Relaxed structures from a DFT study of SF6 adsorbed on hydroxylated rutile SnO2(110), with 4.7 terminal OH and 4.7 bridging OH per nm²

They can include metastable forms and reference structures, such as a clean host or a free molecule. Learned potentials proposed many of the starting structures, and made any amorphous part.

A slab (F6H24O108SSn48), relaxed in r2SCAN+rVV10 with the first 90 atoms held:
187
Lattice="11.7086 0 0 4.0184 10.9974 0 0 0 36" pbc="T T F"
H 0.828 0.143 5.003
H 3.453 1.976 5.006
H 6.062 3.806 5
H 8.692 5.643 5.003
H 11.317 7.475 5.007
H 13.927 9.304 5.001
O 2.922 1.295 5.444
O 5.537 3.125 5.444
O 8.164 4.962 5.444
O 10.786 6.794 5.445
O 13.402 8.622 5.445
O 4.319 10.459 5.444
H 6.565 1.755 5.693
H 9.187 3.588 5.692
H 11.807 5.422 5.694
H 2.718 7.256 5.695
H 5.341 9.089 5.694
H 7.963 10.921 5.693
O 7.095 1.01 6.107
O 9.716 2.843 6.107
O 12.337 4.676 6.109
O 3.249 6.51 6.108
O 5.871 8.343 6.108
O 8.492 10.176 6.108
O 9.669 0.12 7.24
O 12.29 1.953 7.241
O 3.202 3.786 7.242
O 5.824 5.619 7.24
O 8.445 7.452 7.241
O 11.066 9.284 7.242
Sn 2.659 1.777 7.392
Sn 5.279 3.61 7.392
Sn 7.901 5.443 7.391
Sn 10.522 7.275 7.392
Sn 13.143 9.109 7.392
Sn 4.056 10.942 7.392
Sn 8.5 1.793 7.465
Sn 11.122 3.626 7.466
Sn 2.034 5.459 7.466
Sn 4.655 7.292 7.465
Sn 7.277 9.125 7.465
Sn 9.898 10.958 7.466
O 4.719 1.633 7.638
O 7.339 3.466 7.635
O 9.961 5.299 7.638
O 12.582 7.132 7.638
O 3.494 8.965 7.635
O 6.116 10.798 7.637
O 7.262 0.776 8.745
O 9.883 2.609 8.745
O 12.504 4.442 8.746
O 3.417 6.274 8.745
O 6.038 8.107 8.745
O 8.659 9.94 8.746
O 11.658 0.071 9.449
O 2.571 1.904 9.449
O 5.192 3.738 9.449
O 7.813 5.571 9.449
O 10.434 7.403 9.45
O 13.056 9.236 9.45
Sn 1.314 0.911 10.747
O 5.114 1.058 10.712
Sn 3.936 2.744 10.747
O 7.735 2.891 10.712
Sn 6.556 4.577 10.747
O 10.356 4.724 10.713
Sn 9.178 6.41 10.747
O 12.977 6.557 10.713
Sn 11.799 8.243 10.747
O 3.89 8.39 10.713
Sn 14.42 10.076 10.748
O 6.511 10.223 10.714
Sn 7.173 0.904 10.802
Sn 9.794 2.737 10.802
Sn 12.415 4.57 10.802
Sn 3.328 6.403 10.802
Sn 5.949 8.236 10.802
Sn 8.57 10.069 10.803
O 9.226 0.759 10.857
O 11.847 2.592 10.857
O 2.76 4.425 10.857
O 5.381 6.258 10.858
O 8.002 8.091 10.858
O 10.623 9.924 10.857
O 2.657 1.782 12.054
O 5.278 3.615 12.054
O 7.899 5.448 12.054
O 10.52 7.28 12.055
O 13.141 9.114 12.055
O 4.054 10.947 12.054
O 7.123 0.976 12.848
O 9.744 2.809 12.848
O 12.365 4.642 12.848
O 3.278 6.475 12.848
O 5.899 8.308 12.848
O 8.52 10.141 12.848
O 9.642 0.165 14.044
O 12.263 1.998 14.044
O 3.175 3.831 14.044
O 5.797 5.664 14.043
O 8.418 7.497 14.044
O 11.039 9.329 14.045
Sn 11.695 0.02 14.101
Sn 2.607 1.853 14.1
Sn 5.228 3.686 14.099
Sn 7.85 5.519 14.099
Sn 10.471 7.351 14.1
Sn 13.092 9.185 14.1
Sn 5.845 0.013 14.155
O 4.666 1.699 14.19
Sn 8.466 1.846 14.155
O 7.288 3.532 14.19
Sn 11.087 3.679 14.154
O 9.909 5.365 14.191
Sn 13.708 5.512 14.155
O 12.53 7.198 14.19
Sn 4.621 7.345 14.155
O 3.443 9.031 14.19
Sn 7.242 9.178 14.155
O 6.064 10.863 14.19
O 7.211 0.851 15.452
O 9.832 2.684 15.453
O 12.454 4.515 15.452
O 3.366 6.35 15.452
O 5.987 8.182 15.453
O 8.607 10.015 15.453
O 11.607 0.146 16.157
O 2.518 1.979 16.156
O 5.14 3.814 16.153
O 7.762 5.646 16.156
O 10.383 7.479 16.157
O 13.005 9.311 16.156
O 5.063 1.119 17.263
O 7.685 2.953 17.262
O 10.307 4.786 17.268
O 12.925 6.619 17.261
O 3.84 8.453 17.267
O 6.461 10.285 17.267
Sn 1.282 0.96 17.438
Sn 3.903 2.793 17.433
Sn 6.524 4.626 17.433
Sn 9.146 6.459 17.437
Sn 11.767 8.293 17.436
Sn 14.387 10.125 17.438
Sn 7.123 0.977 17.509
Sn 9.745 2.81 17.51
Sn 12.367 4.642 17.51
Sn 3.277 6.476 17.509
Sn 5.899 8.308 17.511
Sn 8.521 10.141 17.51
O 9.2 0.801 17.662
O 11.822 2.634 17.664
O 2.736 4.467 17.662
O 5.354 6.299 17.664
O 7.976 8.132 17.663
O 10.598 9.966 17.661
O 2.689 1.745 18.794
O 5.314 3.567 18.784
O 7.931 5.407 18.792
O 10.551 7.243 18.795
O 13.171 9.075 18.794
O 4.084 10.908 18.796
H 3.219 0.999 19.207
H 5.845 2.821 19.199
H 8.461 4.659 19.206
H 11.082 6.498 19.209
H 13.703 8.326 19.204
H 4.615 10.162 19.209
O 6.862 1.463 19.457
O 9.48 3.292 19.459
O 12.116 5.128 19.459
O 3 6.964 19.455
O 5.642 8.793 19.46
O 8.262 10.625 19.458
H 6.334 0.783 19.9
H 8.947 2.612 19.897
H 11.596 4.446 19.907
H 2.459 6.287 19.887
H 5.122 8.111 19.907
H 7.733 9.945 19.899
F 5.635 5.833 20.759
F 3.857 4.559 21.202
F 5.905 3.828 21.689
S 5.067 5.116 22.039
F 4.232 6.404 22.391
F 6.276 5.67 22.882
F 4.505 4.399 23.323

A slab (F6H24O108SSn48), relaxed in r2SCAN+rVV10 with the first 90 atoms held:
187
Lattice="11.7086 0 0 4.0184 10.9974 0 0 0 36" pbc="T T F"
H 0.828 0.143 5.003
H 3.453 1.976 5.006
H 6.062 3.806 5
H 8.692 5.643 5.003
H 11.317 7.475 5.007
H 13.927 9.304 5.001
O 2.922 1.295 5.444
O 5.537 3.125 5.444
O 8.164 4.962 5.444
O 10.786 6.794 5.445
O 13.402 8.622 5.445
O 4.319 10.459 5.444
H 6.565 1.755 5.693
H 9.187 3.588 5.692
H 11.807 5.422 5.694
H 2.718 7.256 5.695
H 5.341 9.089 5.694
H 7.963 10.921 5.693
O 7.095 1.01 6.107
O 9.716 2.843 6.107
O 12.337 4.676 6.109
O 3.249 6.51 6.108
O 5.871 8.343 6.108
O 8.492 10.176 6.108
O 9.669 0.12 7.24
O 12.29 1.953 7.241
O 3.202 3.786 7.242
O 5.824 5.619 7.24
O 8.445 7.452 7.241
O 11.066 9.284 7.242
Sn 2.659 1.777 7.392
Sn 5.279 3.61 7.392
Sn 7.901 5.443 7.391
Sn 10.522 7.275 7.392
Sn 13.143 9.109 7.392
Sn 4.056 10.942 7.392
Sn 8.5 1.793 7.465
Sn 11.122 3.626 7.466
Sn 2.034 5.459 7.466
Sn 4.655 7.292 7.465
Sn 7.277 9.125 7.465
Sn 9.898 10.958 7.466
O 4.719 1.633 7.638
O 7.339 3.466 7.635
O 9.961 5.299 7.638
O 12.582 7.132 7.638
O 3.494 8.965 7.635
O 6.116 10.798 7.637
O 7.262 0.776 8.745
O 9.883 2.609 8.745
O 12.504 4.442 8.746
O 3.417 6.274 8.745
O 6.038 8.107 8.745
O 8.659 9.94 8.746
O 11.658 0.071 9.449
O 2.571 1.904 9.449
O 5.192 3.738 9.449
O 7.813 5.571 9.449
O 10.434 7.403 9.45
O 13.056 9.236 9.45
Sn 1.314 0.911 10.747
O 5.114 1.058 10.712
Sn 3.936 2.744 10.747
O 7.735 2.891 10.712
Sn 6.556 4.577 10.747
O 10.356 4.724 10.713
Sn 9.178 6.41 10.747
O 12.977 6.557 10.713
Sn 11.799 8.243 10.747
O 3.89 8.39 10.713
Sn 14.42 10.076 10.748
O 6.511 10.223 10.714
Sn 7.173 0.904 10.802
Sn 9.794 2.737 10.802
Sn 12.415 4.57 10.802
Sn 3.328 6.403 10.802
Sn 5.949 8.236 10.802
Sn 8.57 10.069 10.803
O 9.226 0.759 10.857
O 11.847 2.592 10.857
O 2.76 4.425 10.857
O 5.381 6.258 10.858
O 8.002 8.091 10.858
O 10.623 9.924 10.857
O 2.657 1.782 12.054
O 5.278 3.615 12.054
O 7.899 5.448 12.054
O 10.52 7.28 12.055
O 13.141 9.114 12.055
O 4.054 10.947 12.054
O 7.123 0.976 12.848
O 9.744 2.809 12.848
O 12.365 4.642 12.848
O 3.278 6.475 12.848
O 5.899 8.308 12.848
O 8.52 10.141 12.849
O 9.642 0.165 14.044
O 12.262 1.998 14.044
O 3.175 3.831 14.044
O 5.796 5.664 14.043
O 8.418 7.497 14.045
O 11.039 9.33 14.045
Sn 11.694 0.02 14.101
Sn 2.607 1.853 14.1
Sn 5.228 3.686 14.1
Sn 7.849 5.519 14.099
Sn 10.471 7.352 14.1
Sn 13.092 9.184 14.101
Sn 5.844 0.013 14.156
O 4.666 1.699 14.191
Sn 8.466 1.846 14.155
O 7.287 3.532 14.19
Sn 11.087 3.679 14.155
O 9.908 5.365 14.191
Sn 13.708 5.512 14.155
O 12.53 7.198 14.19
Sn 4.621 7.345 14.155
O 3.442 9.031 14.191
Sn 7.242 9.178 14.156
O 6.063 10.864 14.191
O 7.21 0.851 15.453
O 9.831 2.684 15.452
O 12.453 4.516 15.452
O 3.365 6.35 15.453
O 5.986 8.183 15.454
O 8.607 10.015 15.453
O 11.606 0.146 16.157
O 2.519 1.979 16.156
O 5.14 3.813 16.156
O 7.76 5.646 16.154
O 10.383 7.48 16.155
O 13.004 9.312 16.157
O 5.063 1.12 17.265
O 7.684 2.953 17.266
O 10.307 4.786 17.262
O 12.926 6.62 17.263
O 3.839 8.453 17.269
O 6.46 10.285 17.266
Sn 1.281 0.961 17.436
Sn 3.902 2.793 17.435
Sn 6.523 4.627 17.436
Sn 9.145 6.46 17.432
Sn 11.765 8.293 17.437
Sn 14.387 10.126 17.438
Sn 7.122 0.977 17.511
Sn 9.744 2.81 17.51
Sn 12.366 4.643 17.509
Sn 3.277 6.476 17.511
Sn 5.899 8.308 17.512
Sn 8.52 10.141 17.511
O 9.2 0.802 17.664
O 11.821 2.635 17.663
O 2.734 4.467 17.662
O 5.354 6.3 17.664
O 7.976 8.132 17.661
O 10.597 9.966 17.663
O 2.687 1.744 18.794
O 5.306 3.572 18.791
O 7.937 5.407 18.786
O 10.549 7.242 18.793
O 13.17 9.076 18.795
O 4.085 10.909 18.795
H 3.218 0.998 19.207
H 5.839 2.827 19.205
H 8.467 4.659 19.199
H 11.079 6.495 19.206
H 13.7 8.328 19.207
H 4.617 10.165 19.207
O 6.862 1.462 19.459
O 9.483 3.299 19.458
O 12.106 5.128 19.457
O 3.006 6.96 19.458
O 5.642 8.798 19.46
O 8.258 10.622 19.459
H 6.336 0.781 19.902
H 8.949 2.623 19.901
H 11.58 4.447 19.9
H 2.474 6.278 19.894
H 5.115 8.12 19.906
H 7.725 9.942 19.896
F 5.673 5.907 20.714
F 6.936 4.162 21.295
F 7.62 6.235 21.742
S 6.324 5.403 22.054
F 5.028 4.567 22.365
F 5.711 6.638 22.815
F 6.971 4.897 23.396

A slab (F6H24O108SSn48), relaxed in r2SCAN+rVV10 with the first 90 atoms held:
187
Lattice="11.7086 0 0 4.0184 10.9974 0 0 0 36" pbc="T T F"
H 0.828 0.143 5.003
H 3.453 1.976 5.006
H 6.062 3.806 5
H 8.692 5.643 5.003
H 11.317 7.475 5.007
H 13.927 9.304 5.001
O 2.922 1.295 5.444
O 5.537 3.125 5.444
O 8.164 4.962 5.444
O 10.786 6.794 5.445
O 13.402 8.622 5.445
O 4.319 10.459 5.444
H 6.565 1.755 5.693
H 9.187 3.588 5.692
H 11.807 5.422 5.694
H 2.718 7.256 5.695
H 5.341 9.089 5.694
H 7.963 10.921 5.693
O 7.095 1.01 6.107
O 9.716 2.843 6.107
O 12.337 4.676 6.109
O 3.249 6.51 6.108
O 5.871 8.343 6.108
O 8.492 10.176 6.108
O 9.669 0.12 7.24
O 12.29 1.953 7.241
O 3.202 3.786 7.242
O 5.824 5.619 7.24
O 8.445 7.452 7.241
O 11.066 9.284 7.242
Sn 2.659 1.777 7.392
Sn 5.279 3.61 7.392
Sn 7.901 5.443 7.391
Sn 10.522 7.275 7.392
Sn 13.143 9.109 7.392
Sn 4.056 10.942 7.392
Sn 8.5 1.793 7.465
Sn 11.122 3.626 7.466
Sn 2.034 5.459 7.466
Sn 4.655 7.292 7.465
Sn 7.277 9.125 7.465
Sn 9.898 10.958 7.466
O 4.719 1.633 7.638
O 7.339 3.466 7.635
O 9.961 5.299 7.638
O 12.582 7.132 7.638
O 3.494 8.965 7.635
O 6.116 10.798 7.637
O 7.262 0.776 8.745
O 9.883 2.609 8.745
O 12.504 4.442 8.746
O 3.417 6.274 8.745
O 6.038 8.107 8.745
O 8.659 9.94 8.746
O 11.658 0.071 9.449
O 2.571 1.904 9.449
O 5.192 3.738 9.449
O 7.813 5.571 9.449
O 10.434 7.403 9.45
O 13.056 9.236 9.45
Sn 1.314 0.911 10.747
O 5.114 1.058 10.712
Sn 3.936 2.744 10.747
O 7.735 2.891 10.712
Sn 6.556 4.577 10.747
O 10.356 4.724 10.713
Sn 9.178 6.41 10.747
O 12.977 6.557 10.713
Sn 11.799 8.243 10.747
O 3.89 8.39 10.713
Sn 14.42 10.076 10.748
O 6.511 10.223 10.714
Sn 7.173 0.904 10.802
Sn 9.794 2.737 10.802
Sn 12.415 4.57 10.802
Sn 3.328 6.403 10.802
Sn 5.949 8.236 10.802
Sn 8.57 10.069 10.803
O 9.226 0.759 10.857
O 11.847 2.592 10.857
O 2.76 4.425 10.857
O 5.381 6.258 10.858
O 8.002 8.091 10.858
O 10.623 9.924 10.857
O 2.657 1.782 12.054
O 5.278 3.615 12.054
O 7.899 5.448 12.054
O 10.52 7.28 12.055
O 13.141 9.114 12.055
O 4.054 10.947 12.054
O 7.123 0.976 12.848
O 9.744 2.809 12.848
O 12.365 4.642 12.848
O 3.278 6.475 12.848
O 5.899 8.308 12.848
O 8.52 10.141 12.848
O 9.642 0.165 14.044
O 12.263 1.998 14.044
O 3.175 3.831 14.044
O 5.797 5.664 14.043
O 8.418 7.497 14.044
O 11.039 9.329 14.045
Sn 11.695 0.02 14.101
Sn 2.607 1.853 14.1
Sn 5.228 3.686 14.099
Sn 7.85 5.519 14.1
Sn 10.471 7.351 14.101
Sn 13.092 9.184 14.1
Sn 5.845 0.013 14.155
O 4.666 1.699 14.19
Sn 8.466 1.846 14.155
O 7.288 3.532 14.19
Sn 11.087 3.679 14.155
O 9.909 5.364 14.191
Sn 13.708 5.512 14.155
O 12.53 7.197 14.19
Sn 4.621 7.345 14.155
O 3.442 9.031 14.19
Sn 7.242 9.177 14.155
O 6.063 10.863 14.191
O 7.211 0.85 15.452
O 9.832 2.684 15.453
O 12.453 4.515 15.452
O 3.365 6.35 15.452
O 5.986 8.182 15.454
O 8.607 10.015 15.453
O 11.607 0.146 16.158
O 2.518 1.979 16.156
O 5.14 3.813 16.153
O 7.762 5.646 16.156
O 10.382 7.478 16.157
O 13.005 9.311 16.156
O 5.063 1.119 17.263
O 7.685 2.953 17.262
O 10.307 4.786 17.268
O 12.925 6.618 17.261
O 3.84 8.452 17.267
O 6.46 10.284 17.267
Sn 1.281 0.96 17.438
Sn 3.903 2.793 17.433
Sn 6.524 4.626 17.434
Sn 9.145 6.459 17.437
Sn 11.766 8.293 17.436
Sn 14.387 10.125 17.438
Sn 7.123 0.976 17.509
Sn 9.744 2.809 17.511
Sn 12.367 4.642 17.51
Sn 3.276 6.476 17.509
Sn 5.899 8.307 17.511
Sn 8.52 10.14 17.51
O 9.2 0.801 17.662
O 11.822 2.634 17.664
O 2.736 4.467 17.663
O 5.354 6.299 17.665
O 7.976 8.132 17.663
O 10.598 9.966 17.661
O 2.688 1.744 18.794
O 5.314 3.566 18.784
O 7.931 5.407 18.793
O 10.551 7.242 18.795
O 13.171 9.075 18.793
O 4.084 10.908 18.796
H 3.219 0.999 19.207
H 5.845 2.82 19.199
H 8.46 4.66 19.206
H 11.082 6.498 19.209
H 13.703 8.326 19.203
H 4.614 10.162 19.209
O 6.861 1.462 19.457
O 9.479 3.291 19.459
O 12.116 5.128 19.459
O 2.998 6.964 19.454
O 5.642 8.793 19.46
O 8.262 10.625 19.458
H 6.333 0.783 19.9
H 8.947 2.612 19.897
H 11.596 4.446 19.907
H 2.456 6.288 19.886
H 5.122 8.11 19.907
H 7.733 9.945 19.899
F 5.61 5.82 20.771
F 3.823 4.548 21.185
F 5.862 3.811 21.699
S 5.022 5.1 22.04
F 4.186 6.389 22.383
F 6.22 5.65 22.902
F 4.44 4.382 23.314
